Relaxed structures: Al0.1875Ga0.8125N/In0.1875Al0.8125N on GaN(0001)

Each layer is strained to the substrate's lattice, and an alloy is one quasirandom cell.

A superlattice of the two layers (Al24Ga20In4N48), relaxed in r2SCAN:
96
Lattice="6.364 0 0 -3.182 5.5114 0 0 0 30.7942" pbc="T T T"
N 0 1.836 0.583
N 3.182 1.859 0.64
N -1.613 4.569 0.657
N 1.613 4.569 0.657
Al 3.182 3.665 1.241
Ga 1.587 0.917 1.263
Ga 4.777 0.917 1.263
Ga 0 3.661 1.276
N 1.588 0.916 3.217
N 4.776 0.916 3.217
N 0 3.666 3.228
N 3.182 3.668 3.154
Ga 3.182 1.84 3.835
Ga -1.601 4.585 3.837
Ga 1.601 4.585 3.837
Ga 0 1.83 3.857
N 0 1.831 5.812
N 3.182 1.834 5.794
N -1.594 4.592 5.802
N 1.594 4.592 5.802
Ga 1.595 0.918 6.444
Ga 4.769 0.918 6.444
Ga 0 3.673 6.432
Ga 3.182 3.668 6.434
N 1.595 0.955 8.415
N 4.769 0.955 8.415
N 0 3.636 8.393
N 3.182 3.63 8.388
Al 0 1.834 8.982
Al 3.182 1.838 9.003
Ga -1.595 4.589 9.006
Ga 1.595 4.589 9.006
N 0 1.836 10.87
N 3.182 1.881 10.907
N -1.629 4.571 10.965
N 1.629 4.571 10.965
Ga 1.586 0.928 11.536
Ga 4.777 0.928 11.536
Ga 0 3.661 11.546
Al 3.182 3.666 11.566
N 1.58 0.929 13.489
N 4.784 0.929 13.489
N 0 3.66 13.496
N 3.182 3.671 13.482
Ga 3.182 1.819 14.121
Ga -1.576 4.605 14.113
Ga 1.576 4.605 14.113
Ga 0 1.837 14.166
N 3.182 1.688 16.069
N -1.464 4.672 16.064
N 1.463 4.672 16.064
N 0 1.838 16.158
Al 1.603 0.914 16.718
Al 4.761 0.914 16.718
Al 0 3.691 16.707
In 3.182 3.674 16.714
N 1.597 0.922 18.642
N 4.767 0.922 18.642
N 0 3.683 18.622
N 3.182 3.677 18.835
Al 0 1.848 19.223
Al 3.182 1.831 19.285
Al -1.575 4.6 19.263
Al 1.575 4.6 19.263
N 0 1.855 21.133
N -1.579 4.595 21.143
N 1.579 4.595 21.143
N 3.182 1.842 21.182
Al 1.584 0.909 21.709
Al 4.78 0.909 21.709
Al 0 3.696 21.741
Al 3.182 3.705 21.732
N 1.574 0.782 23.558
N 4.79 0.782 23.558
N 0 3.805 23.639
N 3.182 3.823 23.669
In 3.182 1.824 24.342
Al -1.572 4.613 24.287
Al 1.572 4.613 24.287
In 0 1.841 24.4
N -1.461 4.678 26.221
N 1.461 4.678 26.221
N 3.182 1.694 26.474
N 0 1.837 26.557
Al 1.604 0.889 27.027
Al 4.76 0.889 27.027
Al 0 3.719 26.967
In 3.182 3.721 26.977
N 1.595 0.889 28.934
N 4.769 0.889 28.934
N 0 3.695 28.898
N 3.182 3.673 29.105
Al 0 1.833 29.471
Al 3.182 1.811 29.539
Al -1.579 4.589 29.567
Al 1.579 4.589 29.567
